Relaxed structures from a DFT study of La on Zr's site in ZrO2 (P21/c)

They can include metastable forms and reference structures, such as a clean host or a free molecule. Learned potentials proposed many of the starting structures, and made any amorphous part.

A periodic cell (LaO96Zr47, charge -1), relaxed in HSE06:
144
Lattice="-4.2653 -10.3944 -5.2491 4.2653 -10.3944 5.2491 -11.1837 5.1972 5.2491" pbc="T T T"
Zr -3.358 -10.172 -3.729
O -4.949 -9.077 -2.746
O -4.507 -11.716 -2.538
O -4.468 -6.578 -2.501
O -2.597 -14.708 -1.843
O -7.766 -9.498 -1.83
O -2.603 -9.48 -1.848
O -2.502 -4.268 -1.827
Zr -6.055 -10.606 -1.528
Zr -6.03 -5.423 -1.516
Zr -3.855 -13.221 -1.151
Zr -8.965 -8.019 -1.098
Zr -3.8 -8.023 -1.096
O -2.168 -12.071 -0.97
O -2.093 -17.294 -0.786
O -7.269 -12.088 -0.793
O -12.379 -6.933 -0.823
O -7.263 -6.904 -0.794
O -2.094 -6.891 -0.792
O -5.534 -14.334 -0.16
O -0.224 -19.54 -0.114
O -10.528 -9.134 -0.127
O -5.395 -9.114 -0.125
O -0.261 -9.107 -0.114
O -10.527 -3.935 -0.124
O -5.389 -3.924 -0.081
O -0.212 -3.934 -0.108
O -4.936 -11.644 0.104
O -10.064 -6.458 0.103
O -4.931 -6.448 0.119
O -3.284 -13.945 0.69
O -8.209 -8.684 0.795
O -3.087 -8.631 0.813
O -13.344 -3.479 0.792
O -8.206 -3.49 0.785
O -3.043 -3.49 0.804
Zr -1.339 -17.978 1.11
La -1.374 -12.852 1.142
Zr -6.486 -12.782 1.083
Zr -11.632 -7.579 1.089
Zr -6.499 -7.571 1.092
Zr -1.347 -7.569 1.099
Zr -11.619 -2.394 1.091
Zr -6.491 -2.38 1.105
Zr -1.334 -2.365 1.096
Zr -4.299 -15.41 1.523
Zr 0.961 -15.412 1.541
Zr -9.395 -10.179 1.525
Zr 0.889 -10.177 1.527
Zr -4.275 -10.144 1.549
Zr -9.401 -4.986 1.519
Zr -4.268 -4.972 1.534
Zr 0.908 -4.978 1.53
Zr -4.258 0.22 1.531
O -2.531 -16.473 1.832
O -7.685 -11.285 1.827
O -7.689 -6.08 1.824
O -2.551 -6.073 1.826
O -12.801 -6.04 1.761
O -7.686 -0.879 1.821
O -2.562 -0.899 1.837
O -2.575 -11.086 1.89
O -5.828 -14.265 2.514
O -10.962 -9.063 2.482
O -5.854 -9.04 2.516
O -0.667 -9.031 2.518
O -10.963 -3.865 2.501
O -5.844 -3.855 2.517
O -0.674 -3.86 2.494
O -5.834 1.328 2.506
O -5.381 -16.945 2.747
O -0.536 -14.404 2.656
O -10.505 -11.734 2.746
O -5.361 -11.731 2.739
O -10.5 -6.548 2.698
O -5.368 -6.52 2.744
O -0.215 -6.517 2.745
O -10.489 -1.345 2.742
O -5.372 -1.335 2.762
O -0.139 -11.653 2.869
O -8.652 -14.715 3.435
O -3.458 -14.669 3.385
O -8.63 -9.511 3.41
O 1.686 -9.467 3.409
O -8.652 -4.319 3.418
O -3.529 -4.308 3.418
O -8.654 0.868 3.437
O -3.544 -9.467 3.488
Zr -6.941 -15.812 3.725
Zr -12.068 -10.634 3.712
Zr -6.93 -10.617 3.719
Zr -1.799 -10.574 3.747
Zr -12.076 -5.428 3.701
Zr -6.938 -5.41 3.725
Zr -1.812 -5.421 3.722
Zr -12.052 -0.22 3.739
Zr -6.941 -0.223 3.728
Zr -4.681 -13.215 4.142
Zr -9.822 -8.012 4.135
Zr 0.463 -8.007 4.147
Zr -9.842 -13.211 4.162
Zr 0.483 -13.219 4.181
Zr -4.724 -7.994 4.168
Zr -9.85 -2.83 4.156
Zr -4.703 -2.811 4.158
Zr -9.839 2.38 4.152
O -2.971 -12.108 4.443
O -8.09 -6.934 4.438
O -8.128 -1.728 4.445
O -8.126 -12.104 4.454
O 2.186 -12.087 4.474
O -3.001 -6.898 4.468
O -11.279 -9.253 5.074
O -6.272 -9.137 5.143
O -1.12 -9.11 5.14
O -6.276 -3.933 5.134
O -10.842 -6.385 5.266
O -10.939 -11.717 5.39
O -5.795 -11.662 5.364
O -0.669 -11.654 5.413
O -0.663 -6.469 5.364
O -5.805 -6.447 5.382
O -10.941 -1.264 5.374
O -5.817 -1.263 5.376
O -10.933 3.93 5.366
O 1.211 -8.692 6.039
O -9.088 -3.498 6.036
O -9.076 -8.672 6.059
O -3.962 -8.659 6.082
O -3.967 -3.463 6.062
O -9.082 1.717 6.05
Zr -7.378 -2.39 6.343
Zr -7.376 -7.576 6.359
Zr -2.242 -7.583 6.352
Zr -5.137 -10.179 6.778
Zr -5.136 -4.971 6.78
O -8.537 -11.301 7.087
O -8.567 -6.079 7.079
O -3.416 -6.063 7.071
O -8.569 -0.901 7.064
O -6.689 -9.057 7.76
O -6.703 -3.859 7.759
O -6.243 -6.53 7.998
Zr -7.814 -5.409 8.969

A periodic cell (LaO96Zr47, charge -1), relaxed in DD-r2SCAN (20.6% exact exchange):
144
Lattice="-4.2734 -10.3983 -5.2344 4.2734 -10.3983 5.2344 -11.1317 5.1992 5.2344" pbc="T T T"
Zr -3.359 -10.181 -3.719
O -4.95 -9.076 -2.733
O -4.494 -11.723 -2.538
O -4.453 -6.582 -2.503
O -2.62 -14.749 -1.799
O -7.772 -9.534 -1.801
O -2.62 -9.516 -1.817
O -2.516 -4.299 -1.798
Zr -6.041 -10.603 -1.526
Zr -6.016 -5.42 -1.513
Zr -3.849 -13.217 -1.148
Zr -8.944 -8.018 -1.097
Zr -3.792 -8.019 -1.094
O -2.137 -12.114 -1.001
O -2.064 -17.334 -0.812
O -7.229 -12.124 -0.819
O -12.323 -6.968 -0.845
O -7.22 -6.941 -0.824
O -2.066 -6.925 -0.817
O -5.527 -14.351 -0.158
O -0.228 -19.549 -0.107
O -10.504 -9.142 -0.12
O -5.385 -9.119 -0.12
O -0.265 -9.115 -0.108
O -10.501 -3.941 -0.118
O -5.379 -3.93 -0.076
O -0.215 -3.938 -0.102
O -4.915 -11.64 0.091
O -10.024 -6.459 0.096
O -4.907 -6.448 0.109
O -3.331 -13.875 0.741
O -8.2 -8.658 0.815
O -3.097 -8.598 0.837
O -13.319 -3.452 0.814
O -8.198 -3.46 0.804
O -3.049 -3.463 0.825
Zr -1.326 -17.989 1.104
La -1.37 -12.865 1.143
Zr -6.458 -12.794 1.078
Zr -11.592 -7.587 1.088
Zr -6.471 -7.581 1.087
Zr -1.335 -7.579 1.094
Zr -11.577 -2.401 1.087
Zr -6.464 -2.387 1.098
Zr -1.321 -2.371 1.091
Zr -4.281 -15.419 1.515
Zr 0.965 -15.423 1.536
Zr -9.36 -10.189 1.519
Zr -4.254 -10.155 1.539
Zr 0.894 -10.188 1.523
Zr -9.366 -4.992 1.513
Zr -4.248 -4.98 1.527
Zr 0.912 -4.987 1.527
Zr -4.24 0.214 1.525
O -12.732 -6.012 1.729
O -2.486 -16.433 1.787
O -7.632 -11.262 1.795
O -2.523 -11.043 1.845
O -7.636 -6.054 1.79
O -2.512 -6.046 1.792
O -2.524 -0.87 1.804
O -7.632 -0.849 1.786
O -5.811 -14.269 2.513
O -10.926 -9.065 2.483
O -5.831 -9.042 2.512
O -0.657 -9.03 2.52
O -10.926 -3.865 2.5
O -5.822 -3.853 2.514
O -0.667 -3.859 2.492
O -5.814 1.332 2.505
O -5.344 -16.954 2.73
O -0.525 -14.406 2.655
O -10.453 -11.742 2.73
O -5.323 -11.74 2.72
O -10.449 -6.554 2.685
O -5.332 -6.528 2.727
O -0.193 -6.524 2.728
O -10.435 -1.35 2.725
O -5.336 -1.338 2.744
O -0.116 -11.66 2.851
O -8.632 -14.752 3.45
O -3.458 -14.713 3.404
O -8.607 -9.543 3.422
O 1.679 -9.499 3.424
O -8.629 -4.348 3.429
O -3.525 -4.342 3.431
O -3.545 -9.515 3.508
O -8.635 0.837 3.451
Zr -6.903 -15.814 3.715
Zr -12.013 -10.634 3.702
Zr -6.89 -10.617 3.706
Zr -1.775 -10.573 3.733
Zr -12.021 -5.426 3.69
Zr -6.899 -5.408 3.713
Zr -1.789 -5.421 3.707
Zr -11.995 -0.216 3.727
Zr -6.902 -0.219 3.716
Zr -9.795 -13.212 4.148
Zr -4.652 -13.216 4.126
Zr -9.777 -8.012 4.124
Zr 0.48 -8.005 4.135
Zr -9.803 -2.827 4.143
Zr -4.672 -2.808 4.144
Zr -9.793 2.385 4.139
Zr 0.5 -13.218 4.169
Zr -4.693 -7.995 4.154
O -8.061 -12.139 4.414
O -2.916 -12.15 4.39
O 2.221 -12.12 4.437
O -8.029 -6.963 4.401
O -2.951 -6.936 4.427
O -8.064 -1.757 4.407
O -11.23 -9.261 5.065
O -6.24 -9.144 5.132
O -1.101 -9.119 5.132
O -6.242 -3.939 5.125
O -10.783 -6.386 5.246
O -5.746 -11.665 5.339
O -0.63 -6.47 5.34
O -10.87 3.935 5.343
O -10.875 -11.719 5.365
O -0.636 -11.657 5.388
O -5.757 -6.448 5.358
O -10.877 -1.263 5.352
O -5.768 -1.261 5.352
O 1.212 -8.663 6.05
O -9.054 -3.472 6.042
O -9.045 -8.647 6.064
O -3.946 -8.632 6.089
O -3.948 -3.438 6.068
O -9.052 1.748 6.062
Zr -7.326 -7.585 6.34
Zr -2.207 -7.591 6.332
Zr -7.327 -2.396 6.324
Zr -5.094 -10.189 6.756
Zr -5.093 -4.98 6.759
O -8.459 -11.275 7.039
O -8.492 -6.054 7.034
O -3.356 -6.039 7.026
O -8.493 -0.871 7.019
O -6.644 -9.059 7.742
O -6.658 -3.858 7.742
O -6.183 -6.537 7.967
Zr -7.752 -5.406 8.943

A periodic cell (LaO96Zr47, charge -1), relaxed in r2SCAN:
144
Lattice="-4.2817 -10.4501 -5.2588 4.2817 -10.4501 5.2588 -11.1779 5.2251 5.2588" pbc="T T T"
Zr -3.368 -10.227 -3.739
O -4.967 -9.12 -2.747
O -4.502 -11.781 -2.547
O -4.463 -6.614 -2.514
O -2.627 -14.824 -1.802
O -7.798 -9.585 -1.805
O -2.626 -9.566 -1.821
O -2.523 -4.324 -1.801
Zr -6.058 -10.66 -1.532
Zr -6.034 -5.45 -1.518
Zr -3.862 -13.288 -1.154
Zr -8.976 -8.062 -1.104
Zr -3.806 -8.064 -1.101
O -2.143 -12.176 -1.008
O -12.366 -7.004 -0.853
O -2.071 -17.423 -0.82
O -7.252 -12.188 -0.828
O -7.243 -6.98 -0.833
O -2.072 -6.962 -0.825
O -5.549 -14.424 -0.158
O -0.232 -19.646 -0.109
O -10.545 -9.188 -0.121
O -5.407 -9.165 -0.122
O -0.269 -9.16 -0.109
O -10.542 -3.961 -0.119
O -0.219 -3.958 -0.103
O -5.403 -3.949 -0.079
O -4.929 -11.698 0.093
O -10.056 -6.49 0.097
O -4.921 -6.479 0.111
O -3.342 -13.939 0.75
O -8.23 -8.698 0.823
O -3.109 -8.639 0.844
O -13.367 -3.466 0.822
O -8.228 -3.474 0.813
O -3.062 -3.477 0.833
Zr -1.331 -18.073 1.112
Zr -6.48 -12.853 1.085
La -1.372 -12.925 1.146
Zr -11.632 -7.621 1.094
Zr -6.493 -7.614 1.093
Zr -1.339 -7.612 1.102
Zr -11.617 -2.409 1.094
Zr -6.487 -2.394 1.106
Zr -1.326 -2.379 1.098
Zr -4.301 -15.492 1.519
Zr 0.965 -15.496 1.541
Zr -9.397 -10.235 1.524
Zr -4.272 -10.202 1.544
Zr 0.893 -10.235 1.527
Zr -9.403 -5.013 1.517
Zr -4.267 -5 1.532
Zr 0.912 -5.007 1.533
Zr -4.259 0.219 1.53
O -12.781 -6.041 1.735
O -2.498 -16.512 1.791
O -7.661 -11.315 1.798
O -7.665 -6.081 1.794
O -2.523 -6.073 1.796
O -7.662 -0.851 1.791
O -2.535 -0.871 1.807
O -2.534 -11.098 1.85
O -5.839 -14.34 2.523
O -10.971 -9.109 2.494
O -5.858 -9.086 2.523
O -0.666 -9.075 2.53
O -10.972 -3.884 2.511
O -5.85 -3.872 2.524
O -0.677 -3.877 2.503
O -5.841 1.339 2.515
O -5.363 -17.039 2.744
O -0.535 -14.477 2.664
O -10.49 -11.801 2.744
O -5.342 -11.8 2.733
O -10.486 -6.587 2.698
O -5.351 -6.561 2.74
O -0.194 -6.557 2.742
O -10.472 -1.358 2.739
O -5.355 -1.346 2.758
O -0.116 -11.72 2.864
O -3.478 -14.791 3.426
O -8.642 -9.593 3.442
O 1.68 -9.55 3.445
O -8.664 -4.373 3.449
O -8.667 -14.828 3.47
O -3.561 -9.566 3.527
O -3.542 -4.366 3.451
O -8.67 0.84 3.471
Zr -6.93 -15.897 3.734
Zr -12.06 -10.692 3.721
Zr -6.917 -10.674 3.725
Zr -12.066 -5.457 3.709
Zr -1.799 -5.453 3.726
Zr -6.926 -5.44 3.732
Zr -12.041 -0.221 3.747
Zr -6.93 -0.224 3.735
Zr -1.784 -10.631 3.752
Zr -4.675 -13.287 4.143
Zr -9.818 -8.056 4.14
Zr -9.837 -13.282 4.165
Zr 0.495 -13.288 4.186
Zr 0.474 -8.05 4.152
Zr -4.718 -8.04 4.171
Zr -9.845 -2.846 4.161
Zr -4.695 -2.827 4.161
Zr -9.835 2.393 4.157
O -8.095 -12.203 4.43
O -2.933 -12.213 4.407
O -8.063 -7.001 4.417
O -2.968 -6.973 4.443
O -8.099 -1.768 4.424
O 2.224 -12.185 4.452
O -11.28 -9.306 5.088
O -6.274 -3.959 5.147
O -6.272 -9.191 5.155
O -1.115 -9.165 5.154
O -10.824 -6.417 5.271
O -10.918 -11.776 5.392
O -5.77 -11.722 5.365
O -0.642 -11.714 5.413
O -5.781 -6.479 5.383
O -0.636 -6.503 5.365
O -10.919 -1.268 5.378
O -5.792 -1.267 5.378
O -10.912 3.955 5.369
O -9.086 -8.687 6.097
O -3.968 -8.673 6.121
O 1.208 -8.703 6.083
O -9.094 -3.487 6.075
O -3.969 -3.453 6.099
O -9.091 1.759 6.094
Zr -7.358 -7.618 6.371
Zr -2.222 -7.625 6.364
Zr -7.36 -2.403 6.356
Zr -5.123 -10.235 6.785
Zr -5.122 -5 6.788
O -8.533 -0.872 7.048
O -8.498 -11.328 7.068
O -8.531 -6.082 7.063
O -3.378 -6.067 7.054
O -6.682 -9.103 7.778
O -6.695 -3.876 7.777
O -6.212 -6.57 8.005
Zr -7.789 -5.437 8.987
